Relaxed crystal structures

AgPd3O4 (Pm-3n), relaxed in PBEsol:
{"group": "Pm-3n", "cell": {"a": 5.704}, "sites": [["Ag", "2a", 0, 0, 0], ["Pd", "6c", 0.25, 0, 0.5], ["O", "8e", 0.25, 0.25, 0.25]]}

PdRhO4 (Cmmm), relaxed in PBEsol:
{"group": "Cmmm", "cell": {"a": 6.339, "b": 6.343, "c": 3.123}, "sites": [["Rh", "2a", 0, 0, 0], ["Pd", "2c", 0.5, 0, 0.5], ["O", "4g", 0.3029, 0, 0], ["O", "4j", 0, 0.1896, 0.5]]}

KPd3O6 (Cmcm), relaxed in PBEsol:
{"group": "Cmcm", "cell": {"a": 9.2, "b": 5.353, "c": 12.599}, "sites": [["K", "4c", 0, 0.6664, 0.25], ["Pd", "4a", 0, 0, 0], ["Pd", "8e", 0.332, 0, 0], ["O", "8f", 0, 0.3388, 0.0782], ["O", "16h", 0.3354, 0.3307, 0.0785]]}

PdRhO4 (Pmmm), relaxed in PBEsol:
{"group": "Pmmm", "cell": {"a": 6.353, "b": 6.33, "c": 3.111}, "sites": [["Rh", "1a", 0, 0, 0], ["Rh", "1d", 0.5, 0, 0.5], ["Pd", "1f", 0.5, 0.5, 0], ["Pd", "1g", 0, 0.5, 0.5], ["O", "2i", 0.3073, 0, 0], ["O", "2k", 0.1921, 0.5, 0], ["O", "2n", 0, 0.1897, 0.5], ["O", "2p", 0.5, 0.3047, 0.5]]}

PdRhO4 (P2/m), relaxed in PBEsol:
{"group": "P2/m", "cell": {"a": 6.291, "b": 3.084, "c": 6.352, "beta": 92.16}, "sites": [["Rh", "1a", 0, 0, 0], ["Rh", "1e", 0.5, 0.5, 0], ["Pd", "1g", 0.5, 0, 0.5], ["Pd", "1f", 0, 0.5, 0.5], ["O", "2m", 0.3064, 0, -0.0184], ["O", "2m", 0.1943, 0, 0.5571], ["O", "2n", 0.0248, 0.5, 0.1901], ["O", "2n", 0.4517, 0.5, 0.304]]}
